Relaxed crystal structures

SrTiN2 (R-3m), relaxed in r2SCAN:
{"group": "R-3m", "cell": {"a": 3.193, "c": 17.309}, "sites": [["Sr", "3a", 0, 0, 0], ["Ti", "3b", 0, 0, 0.5], ["N", "6c", 0, 0, 0.2302]]}

ZnSnN2 (Pm), relaxed in r2SCAN:
{"group": "Pm", "cell": {"a": 5.816, "b": 3.378, "c": 8.459, "beta": 103.49}, "sites": [["Zn", "1a", 0, 0, 0], ["Zn", "1a", 0.775, 0, 0.3334], ["Zn", "1a", 0.224, 0, 0.6675], ["Sn", "1b", 0.5001, 0.5, 0.0009], ["Sn", "1b", 0.271, 0.5, 0.3347], ["Sn", "1b", 0.7286, 0.5, 0.6674], ["N", "1a", 0.0753, 0, 0.2495], ["N", "1a", 0.8663, 0, 0.5829], ["N", "1a", 0.3034, 0, 0.9164], ["N", "1b", 0.5826, 0.5, 0.2534], ["N", "1b", 0.3628, 0.5, 0.5866], ["N", "1b", 0.8093, 0.5, 0.9195]]}
